Relaxed crystal structures

LiFe2P2 (I4/mmm), relaxed in PBEsol:
{"group": "I4/mmm", "cell": {"a": 3.71, "c": 8.964}, "sites": [["Li", "2a", 0, 0, 0], ["Fe", "4d", 0, 0.5, 0.25], ["P", "4e", 0, 0, 0.3735]]}
